Relaxed point defects in SiGaTe (R-3m)

Each is one defect in a periodic cell, named by the atoms that it adds and removes. Nearby atoms may have rearranged, and its site needn't be the most stable one. Unless it was free, the lattice is the bulk crystal's, which may come from another functional.

One interstitial Ga atom (Ga17Si16Te16, charge -1), relaxed in r2SCAN+rVV10:
49
Lattice="1.9911 -10.3463 0 -9.9557 -3.4488 0 0 -4.5983 -11.623" pbc="T T T"
Te -8.024 -16.061 -9.852
Te -6.005 -12.59 -9.853
Te -2.028 -12.598 -9.914
Te -7.963 -9.157 -9.872
Te -0.036 -9.153 -9.893
Te -2.028 -5.708 -9.857
Te -3.973 -16.072 -9.811
Te -4.005 -9.148 -9.845
Ga -8.009 -13.746 -8.571
Ga -3.981 -13.744 -8.559
Ga -1.996 -10.313 -8.573
Ga -7.995 -6.869 -8.553
Ga -0.01 -6.858 -8.586
Ga -0.096 -13.777 -8.543
Ga -5.98 -10.262 -8.522
Ga -3.948 -6.889 -8.501
Si -7.98 -13.786 -6.183
Si -3.975 -13.794 -6.164
Si -1.987 -10.342 -6.178
Si -7.963 -6.899 -6.166
Si -0.001 -6.896 -6.199
Si -2.012 -3.445 -6.152
Si -5.968 -10.352 -6.127
Si -3.968 -6.899 -6.13
Si -5.972 -14.943 -5.511
Si -7.966 -11.501 -5.476
Si -3.959 -11.509 -5.454
Si 0.002 -11.504 -5.461
Si -1.962 -8.054 -5.488
Si -5.969 -8.049 -5.476
Si -0.007 -4.601 -5.508
Si -3.975 -4.602 -5.442
Ga -7.957 -11.551 -3.081
Ga -3.93 -11.551 -3.065
Ga 0.012 -11.529 -3.066
Ga -5.94 -8.081 -3.091
Ga -1.889 -8.069 -3.098
Ga -7.952 -4.683 -3.116
Ga -3.964 -4.639 -3.055
Ga -0.03 -4.61 -3.137
Te -5.935 -12.704 -1.78
Te -7.969 -9.224 -1.827
Te -3.919 -9.233 -1.787
Te -5.966 -5.792 -1.773
Te -1.951 -5.793 -1.78
Te 0.027 -2.349 -1.793
Te 0.046 -9.246 -1.725
Te -3.936 -2.346 -1.745
Ga -5.971 -10.348 -0.007
